Relaxed crystal structures

BaAg35 (P-6m2), relaxed in r2SCAN:
{"group": "P-6m2", "cell": {"a": 8.818, "c": 9.645}, "sites": [["Ba", "1a", 0, 0, 0], ["Ag", "6l", 0.3439, -0.0022, 0], ["Ag", "1c", "1/3", "2/3", 0], ["Ag", "1e", "2/3", "1/3", 0], ["Ag", "1b", 0, 0, 0.5], ["Ag", "6m", 0.3415, 0.006, 0.5], ["Ag", "1d", "1/3", "2/3", 0.5], ["Ag", "1f", "2/3", "1/3", 0.5], ["Ag", "6n", 0.1178, 0.8822, 0.2672], ["Ag", "6n", 0.4441, 0.5559, 0.2514], ["Ag", "6n", 0.7794, 0.2206, 0.247]]}

SrAg35 (P-6m2), relaxed in r2SCAN:
{"group": "P-6m2", "cell": {"a": 8.775, "c": 9.618}, "sites": [["Sr", "1a", 0, 0, 0], ["Ag", "6l", 0.3407, -0.002, 0], ["Ag", "1c", "1/3", "2/3", 0], ["Ag", "1e", "2/3", "1/3", 0], ["Ag", "1b", 0, 0, 0.5], ["Ag", "6m", 0.3388, 0.0039, 0.5], ["Ag", "1d", "1/3", "2/3", 0.5], ["Ag", "1f", "2/3", "1/3", 0.5], ["Ag", "6n", 0.1157, 0.8843, 0.2619], ["Ag", "6n", 0.4441, 0.5559, 0.2513], ["Ag", "6n", 0.779, 0.221, 0.2475]]}

LaAg35 (P-6m2), relaxed in r2SCAN:
{"group": "P-6m2", "cell": {"a": 8.781, "c": 9.626}, "sites": [["La", "1a", 0, 0, 0], ["Ag", "6l", 0.3409, -0.0019, 0], ["Ag", "1c", "1/3", "2/3", 0], ["Ag", "1e", "2/3", "1/3", 0], ["Ag", "1b", 0, 0, 0.5], ["Ag", "6m", 0.3392, 0.0038, 0.5], ["Ag", "1d", "1/3", "2/3", 0.5], ["Ag", "1f", "2/3", "1/3", 0.5], ["Ag", "6n", 0.1158, 0.8842, 0.2624], ["Ag", "6n", 0.4441, 0.5559, 0.2512], ["Ag", "6n", 0.7788, 0.2212, 0.2477]]}

LaAg35 (P-6m2), relaxed in LDA:
{"group": "P-6m2", "cell": {"a": 8.545, "c": 9.385}, "sites": [["La", "1a", 0, 0, 0], ["Ag", "6l", 0.3402, -0.0017, 0], ["Ag", "1c", "1/3", "2/3", 0], ["Ag", "1e", "2/3", "1/3", 0], ["Ag", "1b", 0, 0, 0.5], ["Ag", "6m", 0.3384, 0.0033, 0.5], ["Ag", "1d", "1/3", "2/3", 0.5], ["Ag", "1f", "2/3", "1/3", 0.5], ["Ag", "6n", 0.1154, 0.8846, 0.2613], ["Ag", "6n", 0.4441, 0.5559, 0.2511], ["Ag", "6n", 0.7785, 0.2215, 0.2485]]}

AcAg35 (P-6m2), relaxed in r2SCAN:
{"group": "P-6m2", "cell": {"a": 8.817, "c": 9.642}, "sites": [["Ac", "1a", 0, 0, 0], ["Ag", "6l", 0.3434, -0.0022, 0], ["Ag", "1c", "1/3", "2/3", 0], ["Ag", "1e", "2/3", "1/3", 0], ["Ag", "1b", 0, 0, 0.5], ["Ag", "6m", 0.3409, 0.0053, 0.5], ["Ag", "1d", "1/3", "2/3", 0.5], ["Ag", "1f", "2/3", "1/3", 0.5], ["Ag", "6n", 0.1174, 0.8826, 0.266], ["Ag", "6n", 0.4441, 0.5559, 0.2516], ["Ag", "6n", 0.7791, 0.2209, 0.2472]]}

ThAg35 (P-6m2), relaxed in r2SCAN:
{"group": "P-6m2", "cell": {"a": 8.776, "c": 9.626}, "sites": [["Th", "1a", 0, 0, 0], ["Ag", "6l", 0.3402, -0.0017, 0], ["Ag", "1c", "1/3", "2/3", 0], ["Ag", "1e", "2/3", "1/3", 0], ["Ag", "1b", 0, 0, 0.5], ["Ag", "6m", 0.3385, 0.0031, 0.5], ["Ag", "1d", "1/3", "2/3", 0.5], ["Ag", "1f", "2/3", "1/3", 0.5], ["Ag", "6n", 0.1152, 0.8848, 0.2612], ["Ag", "6n", 0.444, 0.556, 0.2513], ["Ag", "6n", 0.7784, 0.2216, 0.2482]]}

Ag35Se (P-6m2), relaxed in r2SCAN:
{"group": "P-6m2", "cell": {"a": 8.73, "c": 9.522}, "sites": [["Se", "1a", 0, 0, 0], ["Ag", "6l", 0.3372, -0.0004, 0], ["Ag", "1c", "1/3", "2/3", 0], ["Ag", "1e", "2/3", "1/3", 0], ["Ag", "1b", 0, 0, 0.5], ["Ag", "6m", 0.3334, 0.0005, 0.5], ["Ag", "1d", "1/3", "2/3", 0.5], ["Ag", "1f", "2/3", "1/3", 0.5], ["Ag", "6n", 0.1125, 0.8875, 0.253], ["Ag", "6n", 0.4445, 0.5555, 0.2509], ["Ag", "6n", 0.7776, 0.2224, 0.251]]}

LaAg35 (P4/mmm), relaxed in r2SCAN:
{"group": "P4/mmm", "cell": {"a": 8.807, "c": 8.279}, "sites": [["La", "1a", 0, 0, 0], ["Ag", "4l", 0.3423, 0, 0], ["Ag", "4j", 0.3303, 0.3303, 0], ["Ag", "1b", 0, 0, 0.5], ["Ag", "4m", 0.3365, 0, 0.5], ["Ag", "4k", 0.3396, 0.3396, 0.5], ["Ag", "8r", 0.1736, 0.1736, 0.263], ["Ag", "8t", 0.1682, 0.5, 0.2515], ["Ag", "2h", 0.5, 0.5, 0.2407]]}

LaAg35 (P-6m2), relaxed in r2SCAN:
{"group": "P-6m2", "cell": {"a": 8.778, "c": 9.627}, "sites": [["La", "1a", 0, 0, 0], ["Ag", "6l", 0.341, -0.0018, 0], ["Ag", "1c", "1/3", "2/3", 0], ["Ag", "1e", "2/3", "1/3", 0], ["Ag", "3k", 0.2253, 0.7747, 0.5], ["Ag", "3k", 0.5566, 0.4434, 0.5], ["Ag", "3k", 0.8875, 0.1125, 0.5], ["Ag", "6n", 0.1155, 0.8845, 0.2619], ["Ag", "6n", 0.4444, 0.5556, 0.2513], ["Ag", "6n", 0.7787, 0.2213, 0.2481]]}
